Relaxed structures from a DFT study of these cases, among others:
- the reaction Hf(C2H5)2* + F* + C2H6(g) → Hf(C2H5)3* + HF(g) at a top Hf atom (originally bonded to 6 F) on HfF4(100)
- the reaction Hf(C2H5)3* + F* → Hf vacancy + HfF(C2H5)3(g) at a top Hf atom (originally bonded to 6 F) on HfF4(100)
- the reaction Hf* + 4 F* → Hf vacancy + HfF4(g) at a top Hf atom (originally bonded to 6 F) on HfF4(100)
- the reaction Hf* + 4 F* + 3 C2H6(g) → Hf vacancy + HfF(C2H5)3(g) + 3 HF(g) at a top Hf atom (originally bonded to 6 F) on HfF4(100)
- the etch reaction HfF4(s) + 3 C2H6(g) → HfF(C2H5)3(g) + 3 HF(g) of bulk HfF4 (C2/c)
- the reaction Hf(C2H5)2* + F* + Zn(C2H5)2(g) → Hf(C2H5)3* + ZnF(C2H5)(g) at a top Hf atom (originally bonded to 6 F) on HfF4(100)
- the reaction Hf* + 4 F* + 3 Zn(C2H5)2(g) → Hf vacancy + HfF(C2H5)3(g) + 3 ZnF(C2H5)(g) at a top Hf atom (originally bonded to 6 F) on HfF4(100)
- a top Hf atom (originally bonded to 6 F) carrying 2 C2H5 (the surface has 2 F fewer) on HfF4(100)

They can include metastable forms and reference structures, such as a clean host or a free molecule. Learned potentials proposed many of the starting structures, and made any amorphous part.

A slab (C6F125H15Hf32), relaxed in r2SCAN+rVV10 with the first 54 atoms held:
178
Lattice="12.5099 0 0 -3.1301 12.1119 0 0 0 32.5" pbc="T T F"
F 6.862 3.337 6
F -0.847 4.198 6.009
F -0.958 9.393 6
F 3.844 10.254 6.009
F 12.185 1.041 6.611
F 3.534 3.062 6.595
F 4.365 7.097 6.611
F 8.224 9.118 6.595
F 9.27 5.714 6.898
F 1.45 11.769 6.898
F 7.005 0.626 7.086
F -0.815 6.682 7.086
F 9.272 3.13 7.294
F 1.452 9.186 7.294
Hf 7.364 2.529 7.61
Hf 10.753 4.718 7.566
Hf -0.456 8.585 7.61
Hf 2.933 10.774 7.566
F 1.586 2.205 8.095
F 6.276 8.261 8.095
F 4.196 5.037 8.199
F 8.885 11.093 8.199
F 5.468 2.561 8.308
F 10.158 8.617 8.308
F 11.482 2.902 8.389
F 3.661 8.958 8.389
Hf -0.117 1.059 8.47
Hf 3.429 3.119 8.461
Hf 4.573 7.115 8.47
Hf 8.118 9.175 8.461
F 7.421 4.031 8.985
F -0.319 5.206 9.028
F -0.399 10.087 8.985
F 4.371 11.262 9.028
F 1.973 4.347 9.243
F 6.662 10.404 9.243
F 10.512 0.708 9.254
F 3.602 1.217 9.28
F 8.157 1.512 9.276
F 6.129 6.044 9.302
F 2.691 6.764 9.254
F 8.292 7.274 9.28
F 0.337 7.568 9.277
F -1.691 12.1 9.302
F 9.638 5.04 9.384
F 1.818 11.096 9.384
F 0.243 1.979 10.409
F 4.248 3.604 10.396
Hf 7.881 5.522 10.368
Hf 1.084 5.927 10.354
F 4.932 8.034 10.41
F 8.938 9.661 10.396
Hf 0.06 11.578 10.368
Hf 5.774 11.983 10.354
F 7.149 0.326 11.399
F 8.666 3.895 11.431
F 6.283 4.602 11.408
F 2.769 5.397 11.433
F -0.667 6.359 11.402
F -1.526 10.646 11.419
F 7.476 11.457 11.405
F 4.67 0.387 11.494
F 2.284 0.907 11.535
F 9.419 1.5 11.541
F 0.604 4.198 11.461
F 9.33 6.439 11.537
F 6.97 6.984 11.507
F 1.641 7.577 11.492
F 0.866 9.981 11.464
F 5.303 10.265 11.458
F 0.007 0.386 12.343
Hf 0.904 2.275 12.342
F 2.776 3.067 12.344
Hf 4.379 4.422 12.315
Hf 5.611 8.322 12.33
Hf 9.082 10.482 12.299
F 4.679 6.449 12.361
F 7.48 9.143 12.361
F 5.162 2.561 12.738
F 11.415 2.567 12.744
F 3.618 8.645 12.704
F 9.867 8.636 12.726
F 10.365 4.754 13.047
F -0.251 8.122 13.042
Hf 5.968 0.705 13.096
F 7.541 2.088 13.146
Hf 9.407 2.907 13.124
Hf 10.653 6.775 13.13
Hf 1.627 8.902 13.12
F 2.517 10.81 13.121
F 3.996 0.533 13.942
F 8.08 4.297 13.923
F 5.674 4.756 13.9
F -0.209 5.799 13.942
F 5.612 9.652 13.942
F 7.872 10.992 13.949
F 4.533 11.827 13.858
F 9.758 1.021 14.042
F 0.907 3.594 13.961
F 3.167 4.811 14.01
F 1.925 7.002 13.975
F 6.336 7.278 14.016
F 0.265 10.227 13.978
F -2.133 10.817 13.951
F 1.58 1.202 14.061
F 8.805 6.625 14.121
F 6.088 1.306 15.047
F -1.633 7.596 15.024
Hf 6.129 11.335 15.027
Hf -0.622 11.721 15.042
F 10.054 3.271 15.073
Hf 1.444 5.274 15.097
Hf 7.064 5.696 15.141
F 2.347 9.195 15.059
F 6.794 3.742 16.006
F 7.082 9.814 16.044
F 8.369 0.77 16.136
F -0.294 4.478 16.1
F 4.551 10.457 16.139
F 1.173 11.265 16.123
F 5.474 5.895 16.215
F 0.516 6.818 16.185
F -0.975 10.009 16.187
F 2.079 3.618 16.271
F 8.746 5.236 16.339
F 2.818 6.037 16.333
F -2.352 12.034 16.282
F 10.622 0.058 16.426
F 2.88 1.135 16.374
F 7.426 7.311 16.528
F 9.632 8.647 16.947
Hf 6.931 1.973 16.959
F 4.883 2.38 16.97
Hf 10.385 4.196 16.976
Hf -0.886 8.095 16.958
Hf 2.672 10.144 16.997
F 11.41 2.335 17.056
F 6.285 0.061 17.339
F 10.798 6.21 17.302
F 0.985 8.94 17.276
F 8.8 2.886 17.356
F 3.58 8.342 17.398
Hf 12.025 0.584 17.761
Hf 3.069 2.591 17.813
Hf 7.76 8.832 17.802
H 1.099 4.938 18.026
F 1.168 1.707 18.217
F 3.896 4.325 18.183
F 8.699 10.681 18.203
Hf 3.483 6.494 18.424
F 6.119 9.508 18.493
H 6.134 5.765 18.624
F 6.75 2.259 18.807
F 10.674 4.085 18.83
F -1.028 8.292 18.824
F 2.456 10.328 18.85
C 1.549 5.363 18.936
F 3.63 1.499 19.239
H 0.82 6.111 19.276
F 8.35 7.848 19.29
C 5.443 6.173 19.376
F 11.291 0.843 19.466
H 5.799 7.183 19.63
H 2.34 3.462 19.833
H 1.948 8.153 19.926
C 1.59 4.269 20.002
H 0.637 3.753 20.153
C 2.871 7.625 20.212
H 4.312 9.282 20.179
H 5.181 4.268 20.407
C 5.476 5.297 20.631
C 3.838 8.603 20.889
H 1.915 4.662 20.968
H 2.536 6.882 20.95
H 6.473 5.244 21.078
H 4.798 5.676 21.4
H 4.64 8.067 21.402
H 3.334 9.226 21.634

A slab (C6F125H15Hf32), relaxed in r2SCAN+rVV10 with the first 54 atoms held:
178
Lattice="12.5099 0 0 -3.1301 12.1119 0 0 0 32.5" pbc="T T F"
F 6.862 3.337 6
F -0.847 4.198 6.009
F -0.958 9.393 6
F 3.844 10.254 6.009
F 12.185 1.041 6.611
F 3.534 3.062 6.595
F 4.365 7.097 6.611
F 8.224 9.118 6.595
F 9.27 5.714 6.898
F 1.45 11.769 6.898
F 7.005 0.626 7.086
F -0.815 6.682 7.086
F 9.272 3.13 7.294
F 1.452 9.186 7.294
Hf 7.364 2.529 7.61
Hf 10.753 4.718 7.566
Hf -0.456 8.585 7.61
Hf 2.933 10.774 7.566
F 1.586 2.205 8.095
F 6.276 8.261 8.095
F 4.196 5.037 8.199
F 8.885 11.093 8.199
F 5.468 2.561 8.308
F 10.158 8.617 8.308
F 11.482 2.902 8.389
F 3.661 8.958 8.389
Hf -0.117 1.059 8.47
Hf 3.429 3.119 8.461
Hf 4.573 7.115 8.47
Hf 8.118 9.175 8.461
F 7.421 4.031 8.985
F -0.319 5.206 9.028
F -0.399 10.087 8.985
F 4.371 11.262 9.028
F 1.973 4.347 9.243
F 6.662 10.404 9.243
F 10.512 0.708 9.254
F 3.602 1.217 9.28
F 8.157 1.512 9.276
F 6.129 6.044 9.302
F 2.691 6.764 9.254
F 8.292 7.274 9.28
F 0.337 7.568 9.277
F -1.691 12.1 9.302
F 9.638 5.04 9.384
F 1.818 11.096 9.384
F 0.243 1.979 10.409
F 4.248 3.604 10.396
Hf 7.881 5.522 10.368
Hf 1.084 5.927 10.354
F 4.932 8.034 10.41
F 8.938 9.661 10.396
Hf 0.06 11.578 10.368
Hf 5.774 11.983 10.354
F 7.152 0.32 11.406
F 8.667 3.899 11.434
F 6.284 4.602 11.409
F 2.766 5.396 11.435
F -0.664 6.365 11.406
F -1.524 10.646 11.421
F 7.476 11.456 11.405
F 4.669 0.384 11.496
F 2.284 0.908 11.536
F 9.423 1.503 11.537
F 0.602 4.198 11.461
F 9.335 6.44 11.531
F 6.972 6.982 11.51
F 1.638 7.577 11.493
F 0.866 9.973 11.452
F 5.305 10.263 11.457
F 0.007 0.387 12.342
Hf 0.904 2.276 12.343
F 2.777 3.067 12.347
Hf 4.379 4.422 12.315
Hf 5.613 8.319 12.329
Hf 9.083 10.482 12.298
F 4.68 6.446 12.355
F 7.483 9.139 12.363
F 5.166 2.562 12.727
F 11.417 2.568 12.748
F 3.618 8.643 12.703
F 9.873 8.638 12.729
Hf 5.967 0.709 13.1
F 7.543 2.084 13.135
Hf 9.406 2.906 13.126
F 10.362 4.753 13.054
Hf 10.648 6.771 13.133
F -0.25 8.121 13.071
Hf 1.625 8.904 13.112
F 2.52 10.81 13.111
F 4.003 0.544 13.947
F 8.076 4.284 13.934
F 5.672 4.753 13.906
F -0.203 5.795 13.934
F 5.612 9.659 13.933
F 0.263 10.25 13.944
F 7.873 10.991 13.945
F 4.515 11.831 13.885
F 9.753 1.013 14.032
F 0.913 3.594 13.962
F 3.172 4.813 14.014
F 1.933 7.002 13.973
F 6.318 7.277 14.022
F -2.139 10.824 13.955
F 1.58 1.202 14.066
F 8.782 6.624 14.095
F 6.086 1.351 15.044
F -1.66 7.558 15.038
F 2.339 9.198 15.05
Hf 6.131 11.331 15.024
Hf -0.618 11.721 15.038
F 10.058 3.26 15.075
Hf 1.448 5.279 15.097
Hf 7.058 5.693 15.147
F 6.798 3.75 16.031
F 7.089 9.809 16.032
F 8.39 0.772 16.139
F -0.294 4.478 16.093
F -0.977 9.978 16.144
F 4.568 10.438 16.139
F 1.151 11.246 16.116
F 5.476 5.899 16.234
F 0.512 6.822 16.171
F 2.083 3.623 16.273
F 8.771 5.252 16.312
F -2.316 12.026 16.315
F 10.643 0.05 16.411
F 2.917 1.154 16.361
F 2.811 6.044 16.352
F 7.43 7.318 16.515
Hf 6.957 1.962 16.964
Hf 10.391 4.201 16.977
Hf -0.886 8.091 16.961
F 9.633 8.648 16.963
Hf 2.672 10.136 16.983
F 11.402 2.331 17.061
F 4.923 2.393 17.073
F 6.274 0.044 17.248
F 10.809 6.21 17.329
F 0.985 8.932 17.273
F 8.801 2.908 17.358
F 3.581 8.346 17.409
Hf 12.028 0.585 17.762
Hf 3.065 2.591 17.816
Hf 7.753 8.838 17.792
H 1.076 4.939 18.013
F 1.165 1.721 18.203
F 3.837 4.34 18.22
F 8.689 10.683 18.208
H 6.838 5.377 18.276
Hf 3.433 6.51 18.456
F 6.106 9.504 18.48
F 6.882 2.013 18.839
F 10.673 4.082 18.831
F -1.03 8.318 18.824
F 2.429 10.377 18.825
C 1.488 5.389 18.929
H 0.741 6.135 19.231
F 3.576 1.537 19.29
H 6.078 4.192 19.33
C 6.428 5.222 19.279
F 8.281 7.809 19.274
F 11.327 0.841 19.48
C 5.302 6.201 19.594
H 5.697 7.221 19.725
H 1.833 8.238 19.814
H 2.248 3.498 19.858
C 1.506 4.311 20.014
H 7.265 5.308 19.978
H 0.546 3.806 20.156
C 2.725 7.702 20.171
H 4.248 9.291 20.174
H 4.896 5.963 20.592
H 2.331 6.993 20.913
C 3.675 8.679 20.873
H 1.813 4.72 20.981
H 4.399 8.14 21.489
H 3.138 9.37 21.529

A slab (C6F125H15Hf32), relaxed in r2SCAN+rVV10 with the first 54 atoms held:
178
Lattice="12.5099 0 0 -3.1301 12.1119 0 0 0 32.5" pbc="T T F"
F 6.862 3.337 6
F -0.847 4.198 6.009
F -0.958 9.393 6
F 3.844 10.254 6.009
F 12.185 1.041 6.611
F 3.534 3.062 6.595
F 4.365 7.097 6.611
F 8.224 9.118 6.595
F 9.27 5.714 6.898
F 1.45 11.769 6.898
F 7.005 0.626 7.086
F -0.815 6.682 7.086
F 9.272 3.13 7.294
F 1.452 9.186 7.294
Hf 7.364 2.529 7.61
Hf 10.753 4.718 7.566
Hf -0.456 8.585 7.61
Hf 2.933 10.774 7.566
F 1.586 2.205 8.095
F 6.276 8.261 8.095
F 4.196 5.037 8.199
F 8.885 11.093 8.199
F 5.468 2.561 8.308
F 10.158 8.617 8.308
F 11.482 2.902 8.389
F 3.661 8.958 8.389
Hf -0.117 1.059 8.47
Hf 3.429 3.119 8.461
Hf 4.573 7.115 8.47
Hf 8.118 9.175 8.461
F 7.421 4.031 8.985
F -0.319 5.206 9.028
F -0.399 10.087 8.985
F 4.371 11.262 9.028
F 1.973 4.347 9.243
F 6.662 10.404 9.243
F 10.512 0.708 9.254
F 3.602 1.217 9.28
F 8.157 1.512 9.276
F 6.129 6.044 9.302
F 2.691 6.764 9.254
F 8.292 7.274 9.28
F 0.337 7.568 9.277
F -1.691 12.1 9.302
F 9.638 5.04 9.384
F 1.818 11.096 9.384
F 0.243 1.979 10.409
F 4.248 3.604 10.396
Hf 7.881 5.522 10.368
Hf 1.084 5.927 10.354
F 4.932 8.034 10.41
F 8.938 9.661 10.396
Hf 0.06 11.578 10.368
Hf 5.774 11.983 10.354
F 7.141 0.303 11.39
F 6.271 4.613 11.41
F 2.777 5.404 11.428
F -0.657 6.345 11.424
F -1.526 10.646 11.416
F 7.485 11.462 11.398
F 4.669 0.381 11.504
F 2.288 0.911 11.531
F 9.42 1.496 11.545
F 8.627 3.901 11.451
F 0.612 4.198 11.455
F 9.329 6.466 11.52
F 6.971 6.989 11.501
F 1.641 7.587 11.483
F 0.864 9.988 11.48
F 5.312 10.262 11.46
Hf 0.904 2.274 12.338
F 2.77 3.076 12.349
Hf 4.379 4.422 12.318
Hf 5.615 8.32 12.333
Hf 9.085 10.486 12.3
F 0.016 0.389 12.351
F 4.685 6.45 12.382
F 7.485 9.148 12.367
F 5.153 2.559 12.742
F 11.411 2.563 12.712
F 3.615 8.64 12.711
F 9.861 8.639 12.731
F 10.332 4.755 12.97
F -0.25 8.101 13.044
Hf 5.978 0.704 13.094
F 7.539 2.085 13.088
Hf 9.413 2.907 13.131
Hf 10.634 6.775 13.13
Hf 1.622 8.899 13.123
F 2.516 10.808 13.15
F 0.863 3.61 13.943
F 5.695 4.745 13.911
F 1.879 6.96 13.941
F 5.623 9.645 13.941
F -2.119 10.827 13.949
F 7.869 11.025 13.938
F 4.551 11.83 13.852
F 4.012 0.539 13.965
F 3.172 4.827 13.999
F -0.316 5.762 14.044
F 6.375 7.272 14.007
F 0.262 10.208 14.011
F 9.747 1.065 14.089
F 1.605 1.223 14.063
F 8.087 4.196 14.07
F 8.799 6.56 14.125
F 6.121 1.352 15.032
F 10.228 3.352 15.026
F -1.664 7.667 15.001
Hf 6.139 11.325 15.039
Hf 1.427 5.26 15.085
F 2.353 9.14 15.059
Hf -0.613 11.738 15.06
Hf 7.034 5.692 15.182
F 7.123 9.809 16.029
F 8.355 0.722 16.142
F 2.187 3.562 16.112
F 4.572 10.399 16.118
F 1.221 11.253 16.109
F 6.651 3.806 16.163
F 5.388 6.049 16.154
F 0.509 6.851 16.15
F -0.98 10.067 16.243
F -2.393 12.068 16.231
F -0.156 4.47 16.288
F 10.614 0.063 16.447
F 8.725 5.231 16.358
F 2.759 6.004 16.367
F 2.854 1.082 16.466
F 7.435 7.301 16.562
Hf -0.885 8.121 16.928
F 9.63 8.654 16.936
Hf 6.939 1.948 16.969
Hf 10.393 4.214 16.952
Hf 2.698 10.104 16.996
F 4.897 2.114 17.093
F 11.375 2.349 17.113
F 8.806 2.876 17.201
F 10.8 6.223 17.233
F 0.985 8.948 17.269
F 3.606 8.283 17.386
F 3.218 12.107 17.354
Hf 12.042 0.597 17.765
Hf 3.08 2.67 17.797
F 4.23 4.292 17.837
Hf 7.776 8.848 17.816
H 1.727 4.379 18.106
F 1.161 1.747 18.201
F 8.735 10.69 18.185
Hf 3.722 6.38 18.319
H 6.453 5.781 18.429
F 6.14 9.574 18.469
F 6.888 2.191 18.829
F 10.471 4.125 18.825
F -1.016 8.244 18.801
F 2.495 10.245 18.856
C 2.072 4.875 19.044
C 5.74 6.157 19.174
H 0.157 5.889 19.261
F 3.505 1.852 19.437
F 8.433 7.983 19.351
F 11.335 0.815 19.49
H 6.058 7.171 19.46
H 2.669 4.172 19.661
C 0.792 5.191 19.813
H 2.132 7.844 19.932
H 0.187 4.31 20.035
H 4.377 9.209 20.062
H 5.512 4.229 20.175
C 3.12 7.408 20.166
C 5.794 5.258 20.416
H 6.798 5.212 20.847
H 1.031 5.676 20.759
C 4.024 8.478 20.788
H 2.906 6.644 20.924
H 5.122 5.614 21.2
H 4.908 8.02 21.24
H 3.51 9.036 21.576

A slab (C6F125H15Hf32), relaxed in r2SCAN+rVV10 with the first 54 atoms held:
178
Lattice="12.5099 0 0 -3.1301 12.1119 0 0 0 32.5" pbc="T T F"
F 6.862 3.337 6
F -0.847 4.198 6.009
F -0.958 9.393 6
F 3.844 10.254 6.009
F 12.185 1.041 6.611
F 3.534 3.062 6.595
F 4.365 7.097 6.611
F 8.224 9.118 6.595
F 9.27 5.714 6.898
F 1.45 11.769 6.898
F 7.005 0.626 7.086
F -0.815 6.682 7.086
F 9.272 3.13 7.294
F 1.452 9.186 7.294
Hf 7.364 2.529 7.61
Hf 10.753 4.718 7.566
Hf -0.456 8.585 7.61
Hf 2.933 10.774 7.566
F 1.586 2.205 8.095
F 6.276 8.261 8.095
F 4.196 5.037 8.199
F 8.885 11.093 8.199
F 5.468 2.561 8.308
F 10.158 8.617 8.308
F 11.482 2.902 8.389
F 3.661 8.958 8.389
Hf -0.117 1.059 8.47
Hf 3.429 3.119 8.461
Hf 4.573 7.115 8.47
Hf 8.118 9.175 8.461
F 7.421 4.031 8.985
F -0.319 5.206 9.028
F -0.399 10.087 8.985
F 4.371 11.262 9.028
F 1.973 4.347 9.243
F 6.662 10.404 9.243
F 10.512 0.708 9.254
F 3.602 1.217 9.28
F 8.157 1.512 9.276
F 6.129 6.044 9.302
F 2.691 6.764 9.254
F 8.292 7.274 9.28
F 0.337 7.568 9.277
F -1.691 12.1 9.302
F 9.638 5.04 9.384
F 1.818 11.096 9.384
F 0.243 1.979 10.409
F 4.248 3.604 10.396
Hf 7.881 5.522 10.368
Hf 1.084 5.927 10.354
F 4.932 8.034 10.41
F 8.938 9.661 10.396
Hf 0.06 11.578 10.368
Hf 5.774 11.983 10.354
F 7.174 0.271 11.444
F 2.789 5.411 11.412
F -0.681 6.375 11.371
F 5.308 10.242 11.434
F -1.543 10.665 11.411
F 7.461 11.45 11.418
F 4.659 0.41 11.52
F 2.283 0.927 11.498
F 9.465 1.516 11.496
F 8.673 3.915 11.458
F 0.606 4.216 11.46
F 6.289 4.609 11.45
F 9.352 6.43 11.501
F 6.974 6.976 11.54
F 1.609 7.561 11.519
F 0.838 9.967 11.45
Hf 0.919 2.275 12.339
F 2.782 3.09 12.324
Hf 4.372 4.436 12.312
Hf 5.594 8.341 12.337
Hf 9.061 10.481 12.316
F -0.01 0.396 12.361
F 4.695 6.454 12.369
F 7.468 9.129 12.394
F 5.16 2.602 12.746
F 11.424 2.584 12.728
F 3.599 8.63 12.694
F 9.863 8.611 12.708
F 7.557 2.053 13.03
F 2.528 10.809 13.034
Hf 5.947 0.726 13.132
Hf 9.432 2.845 13.111
F 10.312 4.761 13.124
Hf 10.693 6.76 13.078
F -0.259 8.132 13.086
Hf 1.617 8.934 13.131
F -0.146 5.772 13.851
F 8.682 6.624 13.946
F 5.53 9.727 13.91
F -2.152 10.787 13.899
F 9.677 0.944 14.007
F 1.696 1.193 13.965
F 0.932 3.58 13.958
F 8.04 4.164 13.975
F 5.654 4.838 14.013
F 3.173 4.862 13.982
F 1.952 7.058 14.016
F 0.249 10.266 13.965
F 7.835 10.963 13.984
F 4.1 0.504 14.08
F 6.255 7.304 14.103
F 4.351 11.874 14.111
F 6.093 1.711 14.994
F 10.08 3.173 15.039
Hf 7.223 5.699 15.006
F -1.718 7.415 15.002
Hf 1.457 5.295 15.11
F 2.326 9.292 15.059
Hf 6.093 11.319 15.133
Hf -0.713 11.705 15.081
F 0.619 0.063 16
F 6.964 9.621 15.984
F -0.23 4.442 16.103
F 8.947 5.3 16.105
F 0.48 6.856 16.12
F -1.201 9.919 16.099
F 8.328 0.845 16.207
F 2.193 3.674 16.191
F 6.654 4.135 16.244
F 0.953 11.194 16.233
F 4.516 10.47 16.273
F 2.829 1.141 16.373
F 2.827 6.062 16.39
F 7.443 12.005 16.496
F 7 6.987 16.585
F 9.407 8.35 16.795
Hf 6.852 2.097 16.931
Hf 10.45 4.089 16.971
Hf -1.011 8.052 16.964
Hf 2.566 10.194 17.023
F 6.087 0.175 17.102
F 11.303 2.215 17.054
F 4.82 2.65 17.107
F 8.67 3.05 17.261
F 0.848 8.963 17.319
F 10.856 6.128 17.369
F 3.394 8.367 17.418
Hf 7.599 8.671 17.773
Hf 12.13 0.415 17.865
Hf 2.92 2.548 17.856
F 0.975 2.096 18.145
H 5.516 5.345 18.196
F 8.407 10.466 18.199
H 0.74 5.393 18.267
F 5.872 9.146 18.399
F -1.885 11.736 18.485
F 3.049 4.326 18.621
Hf 3.18 6.629 18.586
F 6.769 2.097 18.801
F 10.584 4.01 18.835
F -1.369 8.485 18.752
F 2.47 10.448 18.871
H 0.518 6.983 19.01
C 5.175 5.854 19.118
C 1.082 6.037 19.093
H 5.768 6.778 19.188
F 8.178 7.586 19.197
F 3.51 1.534 19.314
F 11.163 0.781 19.433
H 4.908 4.043 20.311
C 5.465 4.982 20.336
H 6.523 4.718 20.428
C 0.722 5.374 20.421
C 3.126 7.793 20.426
H 4.347 9.59 20.408
H -0.33 5.086 20.48
H 2.16 8.309 20.519
H 1.312 4.466 20.587
H 5.212 8.162 20.958
C 4.245 8.671 20.984
H 3.018 6.895 21.071
H 5.182 5.502 21.255
H 0.927 6.044 21.257
H 4.058 8.958 22.022

A slab (C6F125H15Hf32), relaxed in r2SCAN+rVV10 with the first 54 atoms held:
178
Lattice="12.5099 0 0 -3.1301 12.1119 0 0 0 32.5" pbc="T T F"
F 6.862 3.337 6
F -0.847 4.198 6.009
F -0.958 9.393 6
F 3.844 10.254 6.009
F 12.185 1.041 6.611
F 3.534 3.062 6.595
F 4.365 7.097 6.611
F 8.224 9.118 6.595
F 9.27 5.714 6.898
F 1.45 11.769 6.898
F 7.005 0.626 7.086
F -0.815 6.682 7.086
F 9.272 3.13 7.294
F 1.452 9.186 7.294
Hf 7.364 2.529 7.61
Hf 10.753 4.718 7.566
Hf -0.456 8.585 7.61
Hf 2.933 10.774 7.566
F 1.586 2.205 8.095
F 6.276 8.261 8.095
F 4.196 5.037 8.199
F 8.885 11.093 8.199
F 5.468 2.561 8.308
F 10.158 8.617 8.308
F 11.482 2.902 8.389
F 3.661 8.958 8.389
Hf -0.117 1.059 8.47
Hf 3.429 3.119 8.461
Hf 4.573 7.115 8.47
Hf 8.118 9.175 8.461
F 7.421 4.031 8.985
F -0.319 5.206 9.028
F -0.399 10.087 8.985
F 4.371 11.262 9.028
F 1.973 4.347 9.243
F 6.662 10.404 9.243
F 10.512 0.708 9.254
F 3.602 1.217 9.28
F 8.157 1.512 9.276
F 6.129 6.044 9.302
F 2.691 6.764 9.254
F 8.292 7.274 9.28
F 0.337 7.568 9.277
F -1.691 12.1 9.302
F 9.638 5.04 9.384
F 1.818 11.096 9.384
F 0.243 1.979 10.409
F 4.248 3.604 10.396
Hf 7.881 5.522 10.368
Hf 1.084 5.927 10.354
F 4.932 8.034 10.41
F 8.938 9.661 10.396
Hf 0.06 11.578 10.368
Hf 5.774 11.983 10.354
F 7.176 0.287 11.431
F 8.687 3.923 11.449
F 6.29 4.6 11.448
F 2.788 5.4 11.412
F -0.69 6.38 11.358
F 5.291 10.241 11.433
F -1.543 10.685 11.408
F 7.446 11.443 11.433
F 4.652 0.408 11.514
F 2.29 0.962 11.46
F 9.481 1.531 11.472
F 0.615 4.217 11.485
F 9.357 6.441 11.488
F 6.975 6.967 11.542
F 0.818 9.953 11.461
F 1.606 7.532 11.572
F -0.022 0.399 12.336
Hf 0.925 2.257 12.325
Hf 4.381 4.437 12.317
F 4.695 6.447 12.348
Hf 5.596 8.345 12.339
Hf 9.062 10.486 12.329
F 2.784 3.108 12.375
F 7.474 9.12 12.377
F 5.167 2.599 12.729
F 11.446 2.598 12.745
F 3.598 8.596 12.732
F 9.878 8.622 12.713
F 7.565 2.051 13.03
F 2.54 10.801 12.969
Hf 5.95 0.725 13.13
Hf 9.437 2.833 13.104
F 10.313 4.766 13.144
Hf 10.677 6.77 13.064
F -0.254 8.125 13.108
Hf 1.617 8.959 13.149
F -0.127 5.744 13.763
F 9.692 0.905 13.939
F 1.709 1.165 13.902
F 8.038 4.179 13.913
F 8.706 6.654 13.918
F 5.551 9.727 13.905
F -2.117 10.801 13.885
F 0.961 3.525 14.024
F 5.634 4.83 14.014
F 3.143 4.928 14.016
F 0.275 10.25 14.038
F 7.867 10.922 14.001
F 4.119 0.472 14.069
F 6.248 7.288 14.079
F 4.346 11.872 14.086
F 1.929 7.095 14.164
F 6.08 1.719 14.986
F 10.031 3.103 15.038
Hf 1.36 5.264 15.035
Hf 7.256 5.697 14.978
F -1.652 7.342 15.027
F 2.401 9.376 15.04
Hf 6.099 11.333 15.138
Hf -0.712 11.735 15.13
F 0.619 0.109 15.969
F -0.274 4.37 16.015
F 9.014 5.256 16.033
F 6.907 9.646 16.055
F -1.236 9.916 16.121
F 8.321 0.903 16.156
F 2.79 1.355 16.205
F 6.686 4.173 16.239
F 4.516 10.558 16.243
F 0.628 6.694 16.29
F 0.899 11.285 16.326
F 2.332 4.189 16.43
F 7.26 7.04 16.449
F 7.447 12.064 16.443
Hf 6.835 2.114 16.932
Hf 10.44 4.05 16.989
Hf -1.014 8.042 17
F 9.439 8.329 17.017
Hf 2.584 10.207 17.022
F 6.091 0.193 17.122
F 11.293 2.205 17.091
F 4.828 2.734 17.075
F 0.879 8.965 17.153
F 8.652 3.063 17.304
F 10.929 6.083 17.362
F 3.599 8.546 17.473
Hf 12.145 0.373 17.868
Hf 2.963 2.567 17.924
Hf 7.437 8.668 17.885
F 1.015 2.098 18.077
F 8.419 10.512 18.1
F 5.908 7.398 18.396
F -1.822 11.724 18.402
F 5.956 9.777 18.605
F 6.734 2.121 18.799
F -1.075 8.305 18.837
F 10.575 4.034 18.853
F 2.547 10.402 18.897
F 3.055 4.1 19.015
H 1.662 7.768 19.015
F 3.62 1.251 19.072
F 8.315 8.113 19.448
F 11.286 0.812 19.476
Hf 4.351 8.219 19.69
C 2.25 7.562 19.914
H 2.29 6.467 19.998
H 5.033 11.569 20.187
H 4.633 5.63 20.389
H 7.083 6.205 20.562
C 4.958 6.53 20.932
H 3.467 11.44 20.978
C 1.528 8.147 21.138
H 1.474 9.238 21.09
C 4.525 11.193 21.079
H 0.502 7.779 21.225
C 4.732 9.688 21.256
C 6.404 6.369 21.401
H 5.793 9.481 21.482
H 4.281 6.598 21.797
H 6.766 7.252 21.932
H 4.913 11.763 21.927
H 6.522 5.517 22.078
H 2.041 7.889 22.068
H 4.18 9.327 22.136
